Relaxed structures from a DFT study of the Rh vacancy at the 1/2⟨110⟩ 60° dislocation in Rh (Fm-3m)

They can include metastable forms and reference structures, such as a clean host or a free molecule. Learned potentials proposed many of the starting structures, and made any amorphous part.

The defect in the dipole's cell (Rh629), relaxed in PBEsol with the first 429 atoms held:
629
Lattice="40.6923 0 -0.6684 1.2043 26.2167 0.6924 0 0 8.0214" pbc="T T T"
Rh 19.523 1.009 -0.283
Rh 21.156 3.115 -0.21
Rh 19.806 7.525 -0.113
Rh 23.121 18.385 0.141
Rh 27.5 18.365 0.097
Rh 2.021 7.829 0.24
Rh 25.531 20.588 0.215
Rh 30.449 20.615 0.274
Rh 27.092 22.721 0.34
Rh 22.22 22.829 0.285
Rh 23.88 24.935 0.37
Rh 31.973 22.773 0.484
Rh 35.343 20.712 0.672
Rh 36.815 22.917 0.705
Rh 2.701 1.299 0.774
Rh 40.088 20.876 0.786
Rh 41.566 23.092 0.764
Rh 7.524 1.367 0.937
Rh 4.237 3.482 0.891
Rh 40.325 14.306 0.942
Rh 38.699 18.637 0.91
Rh 17.13 1.117 1.041
Rh 12.33 1.321 1.006
Rh 9.119 3.534 1.036
Rh 37.264 16.377 1.008
Rh 21.91 0.917 1.071
Rh 18.78 3.206 1.115
Rh 13.991 3.427 1.091
Rh 5.761 5.64 1.101
Rh 34.191 18.426 1.138
Rh 20.435 5.313 1.179
Rh 15.682 5.508 1.171
Rh 10.679 5.668 1.161
Rh 17.535 7.624 1.223
Rh 13.092 7.872 1.235
Rh 8.712 7.89 1.279
Rh 19.139 9.757 1.275
Rh 14.644 9.988 1.295
Rh 10.167 10.113 1.344
Rh 20.701 11.896 1.32
Rh 16.198 12.118 1.341
Rh 4.257 7.856 1.431
Rh 5.706 10.07 1.444
Rh 7.198 12.293 1.428
Rh 11.697 12.292 1.371
Rh 22.263 14.033 1.359
Rh 17.765 14.255 1.383
Rh 13.247 14.443 1.402
Rh 8.709 14.504 1.432
Rh 23.808 16.174 1.398
Rh 19.325 16.389 1.43
Rh 14.805 16.59 1.442
Rh 29.72 18.397 1.384
Rh 2.382 25.305 1.436
Rh 2.685 12.212 1.54
Rh 4.172 14.444 1.496
Rh 1.112 16.556 1.548
Rh 5.676 16.668 1.478
Rh 10.244 16.691 1.451
Rh 25.307 18.332 1.461
Rh 20.916 18.511 1.486
Rh 16.405 18.732 1.489
Rh 2.59 18.792 1.498
Rh 7.199 18.879 1.478
Rh 11.812 18.861 1.483
Rh 22.987 20.644 1.546
Rh 18.137 20.854 1.539
Rh 4.077 21.012 1.474
Rh 13.427 21.012 1.526
Rh 8.749 21.069 1.501
Rh 5.6 23.218 1.488
Rh 7.151 25.407 1.544
Rh 1.209 9.975 1.613
Rh 28.017 20.592 1.568
Rh 24.642 22.739 1.644
Rh 19.818 22.943 1.608
Rh 15.054 23.141 1.586
Rh 10.326 23.24 1.551
Rh 11.919 25.398 1.622
Rh 32.883 20.661 1.745
Rh 29.538 22.744 1.726
Rh 26.279 24.889 1.735
Rh 21.478 25.03 1.687
Rh 16.687 25.248 1.658
Rh 34.413 22.821 1.972
Rh 0.304 1.219 2.051
Rh 1.797 3.434 2.077
Rh 37.731 20.793 2.1
Rh 39.194 23.009 2.075
Rh 40.692 25.222 2.07
Rh 5.11 1.342 2.204
Rh 40.986 18.722 2.196
Rh 9.931 1.367 2.315
Rh 6.673 3.512 2.323
Rh 3.327 5.594 2.303
Rh 41.111 12.137 2.288
Rh 39.531 16.474 2.272
Rh 36.434 18.532 2.334
Rh 19.523 1.009 2.391
Rh 14.732 1.227 2.363
Rh 16.392 3.313 2.441
Rh 11.568 3.517 2.406
Rh 21.156 3.115 2.464
Rh 18.073 5.403 2.511
Rh 13.223 5.612 2.504
Rh 8.193 5.663 2.482
Rh 19.806 7.525 2.561
Rh 15.296 7.746 2.563
Rh 10.905 7.923 2.589
Rh 16.886 9.868 2.619
Rh 31.955 18.4 2.62
Rh 6.492 7.859 2.666
Rh 7.936 10.096 2.723
Rh 12.404 10.082 2.652
Rh 18.446 12.002 2.666
Rh 13.949 12.223 2.691
Rh 9.446 12.31 2.731
Rh 20.013 14.139 2.709
Rh 15.511 14.36 2.73
Rh 4.946 12.263 2.812
Rh 6.442 14.485 2.795
Rh 10.978 14.492 2.751
Rh 21.568 16.268 2.755
Rh 17.072 16.499 2.775
Rh 3.393 16.621 2.843
Rh 7.96 16.694 2.798
Rh 12.528 16.655 2.783
Rh 23.121 18.385 2.815
Rh 27.5 18.365 2.771
Rh 18.676 18.633 2.826
Rh 4.893 18.845 2.82
Rh 14.114 18.809 2.823
Rh 9.506 18.885 2.816
Rh 1.739 20.95 2.801
Rh 6.413 21.054 2.822
Rh 3.238 23.165 2.794
Rh 4.764 25.371 2.82
Rh 2.021 7.829 2.913
Rh 3.464 10.04 2.855
Rh 1.901 14.385 2.884
Rh 25.531 20.588 2.889
Rh 30.449 20.615 2.948
Rh 20.527 20.749 2.879
Rh 15.775 20.943 2.871
Rh 11.086 21.055 2.852
Rh 17.43 23.051 2.935
Rh 7.963 23.243 2.859
Rh 12.687 23.206 2.908
Rh 9.538 25.418 2.928
Rh 27.092 22.721 3.014
Rh 22.22 22.829 2.959
Rh 23.88 24.935 3.044
Rh 19.08 25.14 3.009
Rh 14.3 25.339 2.979
Rh 31.973 22.773 3.157
Rh 35.343 20.712 3.346
Rh 2.701 1.299 3.447
Rh 36.815 22.917 3.379
Rh 41.566 23.092 3.438
Rh 40.088 20.876 3.459
Rh 7.524 1.367 3.611
Rh 4.237 3.482 3.565
Rh 40.325 14.306 3.616
Rh 38.699 18.637 3.584
Rh 21.91 0.917 3.744
Rh 17.13 1.117 3.714
Rh 12.33 1.321 3.679
Rh 9.119 3.534 3.71
Rh 37.264 16.377 3.682
Rh 18.78 3.206 3.788
Rh 13.991 3.427 3.765
Rh 15.682 5.508 3.845
Rh 5.761 5.64 3.775
Rh 10.679 5.668 3.835
Rh 34.191 18.426 3.811
Rh 20.435 5.313 3.852
Rh 17.535 7.624 3.897
Rh 13.092 7.872 3.909
Rh 19.139 9.757 3.949
Rh 8.712 7.89 3.953
Rh 14.644 9.988 3.969
Rh 10.167 10.113 4.018
Rh 20.7 11.896 3.994
Rh 16.198 12.118 4.015
Rh 11.697 12.292 4.044
Rh 22.263 14.033 4.033
Rh 4.257 7.856 4.105
Rh 5.706 10.07 4.117
Rh 7.198 12.293 4.102
Rh 17.765 14.255 4.057
Rh 13.247 14.443 4.076
Rh 8.709 14.504 4.106
Rh 23.808 16.174 4.072
Rh 19.325 16.389 4.104
Rh 14.805 16.59 4.116
Rh 10.244 16.691 4.125
Rh 25.307 18.332 4.135
Rh 29.72 18.397 4.058
Rh 4.077 21.012 4.148
Rh 2.382 25.305 4.11
Rh 2.685 12.212 4.213
Rh 4.172 14.444 4.17
Rh 1.112 16.556 4.222
Rh 5.676 16.668 4.152
Rh 20.916 18.511 4.16
Rh 16.405 18.732 4.162
Rh 2.59 18.792 4.172
Rh 7.199 18.879 4.152
Rh 11.812 18.861 4.156
Rh 22.987 20.644 4.22
Rh 28.017 20.592 4.242
Rh 18.137 20.854 4.213
Rh 13.427 21.012 4.2
Rh 8.749 21.069 4.175
Rh 5.6 23.218 4.161
Rh 10.326 23.24 4.225
Rh 7.151 25.407 4.217
Rh 1.209 9.975 4.286
Rh 24.642 22.739 4.318
Rh 19.818 22.943 4.282
Rh 15.054 23.141 4.26
Rh 16.687 25.248 4.332
Rh 11.919 25.398 4.295
Rh 32.883 20.661 4.419
Rh 29.538 22.744 4.4
Rh 26.279 24.889 4.408
Rh 21.478 25.03 4.36
Rh 34.413 22.821 4.646
Rh 0.304 1.219 4.725
Rh 39.194 23.009 4.749
Rh 40.692 25.222 4.744
Rh 1.797 3.434 4.751
Rh 37.731 20.793 4.774
Rh 5.11 1.342 4.877
Rh 39.531 16.474 4.946
Rh 40.986 18.722 4.87
Rh 14.732 1.227 5.036
Rh 9.931 1.367 4.989
Rh 6.672 3.512 4.996
Rh 3.327 5.594 4.977
Rh 41.111 12.137 4.962
Rh 36.434 18.532 5.008
Rh 19.523 1.009 5.065
Rh 21.156 3.115 5.138
Rh 16.392 3.313 5.115
Rh 11.568 3.517 5.079
Rh 18.073 5.403 5.184
Rh 13.223 5.612 5.177
Rh 8.193 5.663 5.156
Rh 19.806 7.525 5.234
Rh 15.296 7.746 5.237
Rh 6.492 7.859 5.34
Rh 10.905 7.923 5.263
Rh 16.886 9.868 5.293
Rh 12.404 10.082 5.325
Rh 18.446 12.002 5.34
Rh 31.955 18.4 5.294
Rh 7.936 10.096 5.397
Rh 13.949 12.223 5.365
Rh 9.446 12.31 5.404
Rh 20.013 14.139 5.382
Rh 15.511 14.36 5.403
Rh 10.978 14.492 5.425
Rh 21.568 16.268 5.429
Rh 17.072 16.499 5.448
Rh 27.5 18.365 5.445
Rh 3.464 10.04 5.529
Rh 4.946 12.263 5.486
Rh 6.442 14.485 5.469
Rh 3.393 16.621 5.517
Rh 7.96 16.694 5.472
Rh 12.528 16.655 5.456
Rh 23.121 18.385 5.488
Rh 18.676 18.633 5.5
Rh 4.893 18.845 5.494
Rh 14.114 18.809 5.497
Rh 9.506 18.885 5.49
Rh 1.739 20.95 5.475
Rh 15.775 20.943 5.544
Rh 6.413 21.054 5.496
Rh 11.086 21.055 5.526
Rh 3.238 23.165 5.468
Rh 7.963 23.243 5.533
Rh 4.764 25.371 5.494
Rh 2.021 7.829 5.587
Rh 1.901 14.385 5.557
Rh 25.531 20.588 5.563
Rh 30.449 20.615 5.622
Rh 20.527 20.749 5.552
Rh 22.22 22.829 5.633
Rh 17.43 23.051 5.608
Rh 12.687 23.206 5.582
Rh 9.538 25.418 5.602
Rh 27.091 22.721 5.688
Rh 23.88 24.935 5.718
Rh 19.08 25.14 5.682
Rh 14.3 25.339 5.653
Rh 31.973 22.773 5.831
Rh 35.343 20.712 6.02
Rh 2.701 1.299 6.121
Rh 40.088 20.876 6.133
Rh 36.815 22.917 6.052
Rh 41.566 23.092 6.112
Rh 4.237 3.482 6.239
Rh 7.524 1.367 6.284
Rh 40.325 14.306 6.29
Rh 38.699 18.637 6.258
Rh 21.91 0.917 6.418
Rh 17.13 1.117 6.388
Rh 12.33 1.321 6.353
Rh 13.991 3.427 6.438
Rh 9.119 3.534 6.383
Rh 5.761 5.64 6.449
Rh 37.264 16.377 6.356
Rh 18.78 3.206 6.462
Rh 20.435 5.313 6.526
Rh 15.682 5.508 6.518
Rh 10.679 5.668 6.509
Rh 34.191 18.426 6.485
Rh 17.535 7.624 6.571
Rh 8.712 7.89 6.627
Rh 13.092 7.872 6.583
Rh 19.139 9.757 6.622
Rh 14.644 9.988 6.643
Rh 10.167 10.113 6.691
Rh 20.701 11.896 6.667
Rh 16.198 12.118 6.689
Rh 11.697 12.292 6.718
Rh 22.263 14.033 6.706
Rh 17.765 14.255 6.731
Rh 23.808 16.174 6.746
Rh 29.72 18.397 6.731
Rh 4.257 7.856 6.778
Rh 5.706 10.071 6.791
Rh 7.198 12.293 6.775
Rh 4.172 14.444 6.843
Rh 13.247 14.443 6.75
Rh 8.709 14.504 6.78
Rh 19.325 16.389 6.778
Rh 14.805 16.59 6.79
Rh 5.676 16.668 6.826
Rh 10.244 16.691 6.799
Rh 25.307 18.332 6.808
Rh 20.916 18.511 6.834
Rh 16.405 18.732 6.836
Rh 2.59 18.792 6.846
Rh 7.199 18.879 6.826
Rh 11.812 18.861 6.83
Rh 4.077 21.012 6.821
Rh 8.749 21.069 6.848
Rh 5.6 23.218 6.835
Rh 2.382 25.305 6.784
Rh 2.685 12.212 6.887
Rh 1.112 16.556 6.895
Rh 22.987 20.644 6.893
Rh 28.017 20.592 6.915
Rh 18.137 20.854 6.886
Rh 13.427 21.012 6.874
Rh 15.054 23.141 6.934
Rh 10.326 23.24 6.898
Rh 7.151 25.407 6.891
Rh 1.209 9.975 6.96
Rh 24.642 22.739 6.991
Rh 19.818 22.943 6.956
Rh 21.478 25.03 7.035
Rh 16.687 25.248 7.006
Rh 11.919 25.398 6.969
Rh 32.883 20.661 7.092
Rh 29.538 22.743 7.074
Rh 26.279 24.889 7.082
Rh 34.413 22.821 7.319
Rh 0.304 1.219 7.398
Rh 1.797 3.434 7.424
Rh 37.731 20.793 7.447
Rh 39.194 23.009 7.422
Rh 40.692 25.222 7.417
Rh 40.986 18.722 7.544
Rh 5.11 1.342 7.551
Rh 41.111 12.137 7.635
Rh 39.531 16.474 7.62
Rh 14.732 1.227 7.71
Rh 9.931 1.367 7.662
Rh 6.672 3.512 7.67
Rh 3.327 5.594 7.651
Rh 36.434 18.532 7.681
Rh 16.392 3.313 7.788
Rh 11.568 3.517 7.753
Rh 8.193 5.663 7.829
Rh 18.073 5.403 7.858
Rh 13.223 5.612 7.851
Rh 15.296 7.746 7.911
Rh 10.905 7.924 7.936
Rh 6.492 7.859 8.014
Rh 16.886 9.868 7.967
Rh 12.404 10.082 7.999
Rh 18.446 12.002 8.014
Rh 13.949 12.223 8.038
Rh 31.955 18.4 7.967
Rh 7.936 10.096 8.07
Rh 9.446 12.31 8.078
Rh 20.013 14.139 8.057
Rh 15.511 14.36 8.078
Rh 6.442 14.485 8.143
Rh 10.978 14.492 8.1
Rh 21.568 16.268 8.102
Rh 17.072 16.499 8.123
Rh 7.96 16.694 8.146
Rh 12.528 16.655 8.131
Rh 1.739 20.95 8.149
Rh 3.238 23.165 8.142
Rh 3.464 10.04 8.202
Rh 4.946 12.263 8.16
Rh 1.901 14.385 8.232
Rh 3.393 16.621 8.191
Rh 18.676 18.633 8.174
Rh 4.893 18.845 8.168
Rh 14.114 18.809 8.171
Rh 9.506 18.885 8.164
Rh 20.527 20.749 8.227
Rh 15.775 20.943 8.219
Rh 6.413 21.054 8.171
Rh 11.086 21.055 8.2
Rh 7.963 23.243 8.207
Rh 4.764 25.371 8.168
Rh 17.43 23.051 8.283
Rh 12.687 23.206 8.256
Rh 14.3 25.339 8.327
Rh 9.538 25.418 8.276
Rh 19.08 25.14 8.357
Rh 39.638 9.877 -0.3
Rh 29.059 0.849 -0.169
Rh 24.293 0.859 -0.245
Rh 25.885 3.017 -0.176
Rh 22.785 5.244 -0.151
Rh 38.199 7.618 -0.203
Rh 35.094 9.696 -0.17
Rh 36.579 11.948 -0.235
Rh 33.526 14.043 -0.164
Rh 33.825 0.954 -0.062
Rh 30.612 3.043 -0.109
Rh 35.331 3.169 -0.057
Rh 27.468 5.19 -0.122
Rh 32.116 5.279 -0.077
Rh 36.807 5.381 -0.078
Rh 24.403 7.394 -0.107
Rh 29.055 7.375 -0.079
Rh 33.582 7.466 -0.103
Rh 25.974 9.562 -0.075
Rh 30.55 9.551 -0.082
Rh 21.408 9.666 -0.067
Rh 27.506 11.745 -0.056
Rh 32.038 11.806 -0.118
Rh 29.016 13.958 -0.052
Rh 38.599 1.125 0.006
Rh 40.087 3.338 0.002
Rh 22.966 11.812 -0.027
Rh 24.515 13.963 0.005
Rh 26.046 16.14 0.032
Rh 28.686 24.89 0.44
Rh 33.508 24.957 0.602
Rh 0.864 5.544 0.7
Rh 38.3 25.133 0.7
Rh 40.467 7.722 1.049
Rh 38.845 12.042 1.031
Rh 26.682 0.847 1.123
Rh 23.523 3.05 1.141
Rh 37.369 9.779 1.109
Rh 35.788 14.109 1.096
Rh 31.444 0.889 1.229
Rh 28.252 3.019 1.191
Rh 25.13 5.202 1.197
Rh 29.814 5.224 1.228
Rh 34.45 5.317 1.247
Rh 22.1 7.447 1.226
Rh 26.715 7.368 1.233
Rh 35.907 7.535 1.184
Rh 32.803 9.613 1.206
Rh 34.307 11.865 1.165
Rh 31.267 13.986 1.237
Rh 32.747 16.214 1.196
Rh 36.207 1.036 1.311
Rh 32.965 3.097 1.255
Rh 37.705 3.248 1.305
Rh 39.168 5.463 1.281
Rh 28.268 9.549 1.251
Rh 23.688 9.599 1.267
Rh 25.236 11.761 1.298
Rh 29.774 11.762 1.254
Rh 26.767 13.942 1.319
Rh 28.276 16.157 1.326
Rh 31.1 24.914 1.846
Rh 35.904 25.038 1.998
Rh 24.293 0.859 2.427
Rh 39.638 9.877 2.374
Rh 36.579 11.947 2.44
Rh 38.057 14.211 2.351
Rh 35.003 16.277 2.437
Rh 29.059 0.849 2.506
Rh 25.885 3.017 2.499
Rh 22.786 5.244 2.523
Rh 27.467 5.19 2.546
Rh 33.573 7.465 2.526
Rh 38.199 7.618 2.471
Rh 30.551 9.55 2.548
Rh 35.093 9.695 2.499
Rh 33.526 14.041 2.511
Rh 33.825 0.953 2.613
Rh 30.611 3.043 2.56
Rh 35.331 3.168 2.616
Rh 32.116 5.275 2.556
Rh 36.807 5.381 2.594
Rh 24.403 7.395 2.567
Rh 29.052 7.375 2.551
Rh 25.974 9.562 2.597
Rh 21.409 9.666 2.607
Rh 27.506 11.745 2.617
Rh 22.966 11.812 2.648
Rh 32.039 11.805 2.551
Rh 29.016 13.958 2.622
Rh 30.507 16.183 2.606
Rh 38.599 1.125 2.68
Rh 40.086 3.338 2.676
Rh 24.515 13.963 2.68
Rh 26.046 16.14 2.706
Rh 28.686 24.89 3.112
Rh 33.508 24.957 3.276
Rh 0.864 5.544 3.374
Rh 38.3 25.133 3.374
Rh 40.465 7.723 3.723
Rh 38.845 12.043 3.705
Rh 26.673 0.839 3.796
Rh 23.523 3.05 3.815
Rh 35.9 7.533 3.849
Rh 37.37 9.781 3.781
Rh 34.308 11.866 3.839
Rh 35.792 14.116 3.769
Rh 31.443 0.887 3.901
Rh 28.25 3.017 3.864
Rh 32.967 3.103 3.922
Rh 25.127 5.2 3.87
Rh 29.806 5.214 3.893
Rh 34.46 5.311 3.922
Rh 22.103 7.447 3.901
Rh 26.72 7.371 3.901
Rh 31.317 7.41 3.881
Rh 23.688 9.6 3.941
Rh 28.262 9.554 3.925
Rh 32.81 9.621 3.872
Rh 29.774 11.757 3.922
Rh 31.269 13.99 3.91
Rh 32.748 16.214 3.869
Rh 36.208 1.036 3.985
Rh 37.706 3.248 3.979
Rh 39.168 5.463 3.955
Rh 25.236 11.762 3.971
Rh 26.767 13.942 3.994
Rh 28.277 16.153 4.002
Rh 31.099 24.913 4.519
Rh 35.902 25.04 4.673
Rh 39.636 9.876 5.048
Rh 38.058 14.211 5.025
Rh 24.291 0.858 5.101
Rh 38.18 7.618 5.145
Rh 36.577 11.947 5.114
Rh 35.003 16.279 5.112
Rh 29.059 0.851 5.18
Rh 25.887 3.017 5.173
Rh 30.611 3.044 5.236
Rh 22.788 5.245 5.197
Rh 27.467 5.19 5.223
Rh 32.134 5.252 5.25
Rh 24.423 7.394 5.24
Rh 29.02 7.38 5.246
Rh 33.612 7.46 5.224
Rh 30.535 9.579 5.245
Rh 35.093 9.695 5.175
Rh 32.038 11.804 5.227
Rh 33.526 14.04 5.184
Rh 33.816 0.972 5.286
Rh 35.336 3.168 5.291
Rh 36.811 5.378 5.269
Rh 25.973 9.564 5.272
Rh 21.409 9.666 5.281
Rh 27.505 11.745 5.291
Rh 22.965 11.812 5.321
Rh 29.021 13.938 5.294
Rh 30.506 16.18 5.28
Rh 38.599 1.124 5.354
Rh 40.087 3.338 5.35
Rh 24.515 13.963 5.353
Rh 26.046 16.14 5.38
Rh 28.685 24.889 5.787
Rh 33.509 24.959 5.949
Rh 0.863 5.545 6.048
Rh 38.299 25.133 6.048
Rh 40.463 7.723 6.394
Rh 38.845 12.043 6.378
Rh 35.793 14.117 6.441
Rh 26.673 0.839 6.468
Rh 23.523 3.049 6.489
Rh 28.251 3.017 6.539
Rh 25.127 5.2 6.546
Rh 35.904 7.533 6.538
Rh 37.37 9.782 6.458
Rh 34.308 11.866 6.515
Rh 32.747 16.215 6.543
Rh 31.443 0.887 6.577
Rh 32.966 3.105 6.609
Rh 29.807 5.215 6.585
Rh 34.46 5.312 6.594
Rh 39.168 5.462 6.628
Rh 22.103 7.447 6.572
Rh 26.72 7.371 6.589
Rh 31.318 7.41 6.599
Rh 23.688 9.6 6.614
Rh 28.262 9.553 6.598
Rh 32.81 9.622 6.563
Rh 25.236 11.762 6.646
Rh 29.774 11.757 6.608
Rh 31.268 13.991 6.586
Rh 36.208 1.036 6.658
Rh 37.706 3.247 6.654
Rh 26.767 13.942 6.666
Rh 28.278 16.153 6.672
Rh 31.099 24.913 7.193
Rh 35.902 25.04 7.344
Rh 38.057 14.211 7.699
Rh 35.003 16.278 7.786
Rh 30.507 16.183 7.954

The defect in the perfect supercell (Rh242), relaxed in PBEsol with the first 36 atoms held:
242
Lattice="20.8401 0 1.3369 11.5778 19.6482 1.3369 0 0 8.0214" pbc="T T T"
Rh 6.947 6.549 1.337
Rh 8.49 8.733 1.337
Rh 7.719 4.366 2.674
Rh 9.262 6.549 2.674
Rh 6.175 8.733 2.674
Rh 10.806 8.733 2.674
Rh 16.981 10.916 2.674
Rh 21.612 10.916 2.674
Rh 18.525 13.099 2.674
Rh 20.068 15.282 2.674
Rh 6.947 6.549 4.011
Rh 8.49 8.733 4.011
Rh 19.296 10.916 4.011
Rh 20.84 13.099 4.011
Rh 7.719 4.366 5.348
Rh 9.262 6.549 5.348
Rh 6.175 8.733 5.348
Rh 10.806 8.733 5.348
Rh 16.981 10.916 5.348
Rh 21.612 10.916 5.348
Rh 18.525 13.099 5.348
Rh 20.068 15.282 5.348
Rh 6.947 6.549 6.685
Rh 8.49 8.733 6.685
Rh 19.296 10.916 6.685
Rh 20.84 13.099 6.685
Rh 7.719 4.366 8.021
Rh 9.262 6.549 8.021
Rh 6.175 8.733 8.021
Rh 10.806 8.733 8.021
Rh 16.981 10.916 8.021
Rh 21.612 10.916 8.021
Rh 18.525 13.099 8.021
Rh 20.068 15.282 8.021
Rh 19.296 10.916 9.358
Rh 20.84 13.099 9.358
Rh 2.301 0.002 1.332
Rh 6.942 0 1.338
Rh 11.581 -0.001 1.337
Rh 16.245 -0.001 1.317
Rh 17.767 2.148 1.318
Rh 3.857 2.186 1.335
Rh 8.491 2.182 1.337
Rh 13.128 2.182 1.336
Rh 5.403 4.367 1.337
Rh 10.035 4.365 1.337
Rh 14.669 4.362 1.337
Rh 11.578 6.548 1.337
Rh 16.21 6.546 1.337
Rh 13.122 8.732 1.337
Rh 10.034 10.918 1.337
Rh 14.664 10.918 1.337
Rh 11.575 13.104 1.337
Rh 13.117 15.288 1.337
Rh 4.607 0.002 2.675
Rh 9.265 -0.001 2.675
Rh 13.907 0.001 2.668
Rh 18.524 0.003 2.65
Rh 1.538 2.181 2.674
Rh 6.172 2.182 2.674
Rh 10.809 2.182 2.675
Rh 15.447 2.177 2.675
Rh 20.059 2.172 2.666
Rh 3.085 4.365 2.674
Rh 12.351 4.365 2.674
Rh 16.985 4.355 2.669
Rh 21.609 4.363 2.674
Rh 13.894 6.548 2.674
Rh 18.526 6.548 2.673
Rh 23.155 6.549 2.675
Rh 4.631 6.55 2.674
Rh 15.438 8.729 2.675
Rh 20.068 8.733 2.674
Rh 24.699 8.733 2.674
Rh 7.718 10.917 2.674
Rh 12.348 10.922 2.675
Rh 26.243 10.918 2.673
Rh 9.26 13.102 2.673
Rh 13.891 13.102 2.675
Rh 23.157 13.1 2.674
Rh 27.788 13.101 2.675
Rh 10.801 15.297 2.668
Rh 15.435 15.284 2.674
Rh 24.7 15.284 2.675
Rh 29.332 15.29 2.672
Rh 12.34 17.474 2.676
Rh 16.977 17.467 2.675
Rh 21.613 17.465 2.675
Rh 26.247 17.47 2.672
Rh 30.859 17.503 2.656
Rh 2.301 0.002 4.018
Rh 6.943 0.001 4.01
Rh 11.601 0 4.01
Rh 16.216 0.005 4.011
Rh 20.832 -0.001 4.012
Rh 3.857 2.185 4.012
Rh 8.491 2.182 4.01
Rh 13.126 2.184 4.011
Rh 17.752 2.176 4.012
Rh 5.403 4.367 4.011
Rh 10.035 4.367 4.011
Rh 14.666 4.363 4.011
Rh 19.295 4.361 4.011
Rh 16.217 6.528 4.011
Rh 20.839 6.547 4.011
Rh 11.578 6.551 4.011
Rh 13.122 8.734 4.011
Rh 17.752 8.729 4.011
Rh 22.384 8.733 4.011
Rh 10.034 10.921 4.011
Rh 14.665 10.916 4.011
Rh 23.928 10.917 4.011
Rh 11.57 13.123 4.011
Rh 16.208 13.099 4.011
Rh 25.472 13.101 4.012
Rh 13.12 15.288 4.012
Rh 17.752 15.282 4.011
Rh 22.384 15.282 4.011
Rh 27.018 15.288 4.01
Rh 14.66 17.466 4.011
Rh 19.295 17.466 4.012
Rh 23.929 17.464 4.011
Rh 28.567 17.48 4.003
Rh 4.627 0.002 5.348
Rh 9.267 0.001 5.347
Rh 6.174 2.184 5.347
Rh 10.81 2.183 5.347
Rh 15.446 2.178 5.347
Rh 3.087 4.366 5.348
Rh 12.352 4.365 5.348
Rh 21.608 4.363 5.349
Rh 4.63 6.549 5.348
Rh 13.895 6.548 5.348
Rh 18.527 6.548 5.349
Rh 23.155 6.549 5.347
Rh 15.438 8.728 5.347
Rh 20.069 8.733 5.348
Rh 24.699 8.732 5.348
Rh 7.719 10.917 5.348
Rh 12.348 10.922 5.347
Rh 26.243 10.916 5.348
Rh 9.26 13.103 5.35
Rh 13.892 13.103 5.348
Rh 23.156 13.099 5.348
Rh 27.788 13.103 5.348
Rh 15.435 15.285 5.349
Rh 24.701 15.284 5.348
Rh 29.331 15.29 5.348
Rh 12.339 17.475 5.348
Rh 16.978 17.467 5.348
Rh 21.615 17.467 5.348
Rh 26.248 17.47 5.348
Rh 30.874 17.475 5.348
Rh 13.907 0 5.354
Rh 18.524 0.001 5.372
Rh 1.539 2.181 5.351
Rh 20.059 2.172 5.357
Rh 16.985 4.354 5.355
Rh 10.801 15.297 5.354
Rh 2.308 0.004 6.686
Rh 6.945 0.001 6.685
Rh 11.581 0 6.684
Rh 16.244 -0.001 6.705
Rh 20.802 0.004 6.706
Rh 17.767 2.149 6.705
Rh 3.854 2.183 6.685
Rh 8.492 2.182 6.684
Rh 13.128 2.182 6.685
Rh 5.403 4.367 6.685
Rh 10.036 4.365 6.685
Rh 14.669 4.362 6.685
Rh 19.295 4.361 6.688
Rh 11.579 6.548 6.684
Rh 16.211 6.546 6.685
Rh 20.839 6.549 6.684
Rh 13.122 8.732 6.685
Rh 17.753 8.731 6.684
Rh 22.384 8.731 6.686
Rh 10.034 10.918 6.685
Rh 14.664 10.918 6.685
Rh 23.928 10.916 6.685
Rh 11.576 13.104 6.685
Rh 16.208 13.101 6.684
Rh 25.472 13.101 6.684
Rh 13.117 15.289 6.686
Rh 17.751 15.284 6.684
Rh 22.384 15.282 6.685
Rh 27.017 15.287 6.686
Rh 14.658 17.468 6.686
Rh 19.296 17.467 6.684
Rh 23.93 17.464 6.687
Rh 28.567 17.48 6.694
Rh 4.628 0.001 8.022
Rh 9.264 0 8.021
Rh 13.9 -0.001 8.022
Rh 1.538 2.182 8.02
Rh 6.174 2.184 8.021
Rh 10.81 2.183 8.022
Rh 15.454 2.172 8.021
Rh 20.051 2.159 8.022
Rh 3.087 4.366 8.022
Rh 12.352 4.365 8.022
Rh 16.986 4.36 8.022
Rh 21.606 4.359 8.022
Rh 4.63 6.55 8.021
Rh 13.895 6.548 8.021
Rh 18.526 6.544 8.022
Rh 23.149 6.54 8.021
Rh 15.438 8.732 8.022
Rh 20.068 8.732 8.021
Rh 24.699 8.732 8.022
Rh 7.719 10.917 8.022
Rh 12.348 10.918 8.022
Rh 26.244 10.919 8.022
Rh 9.261 13.106 8.022
Rh 13.891 13.102 8.022
Rh 23.157 13.1 8.022
Rh 27.787 13.101 8.021
Rh 10.8 15.291 8.022
Rh 15.434 15.284 8.022
Rh 24.7 15.284 8.021
Rh 29.332 15.291 8.024
Rh 12.331 17.479 8.023
Rh 16.977 17.467 8.022
Rh 21.613 17.465 8.022
Rh 26.248 17.469 8.025
Rh 30.859 17.503 8.043
Rh 20.803 0.004 9.34
Rh 19.295 4.361 9.357
Rh 20.839 6.55 9.359
Rh 17.753 8.731 9.359
Rh 22.383 8.731 9.358
Rh 23.929 10.917 9.358
Rh 16.208 13.101 9.359
Rh 25.478 13.11 9.359
Rh 17.751 15.284 9.359
Rh 22.384 15.282 9.359
Rh 27.02 15.291 9.359
Rh 14.658 17.468 9.359
Rh 19.294 17.466 9.359
Rh 23.932 17.466 9.359
Rh 28.575 17.493 9.36
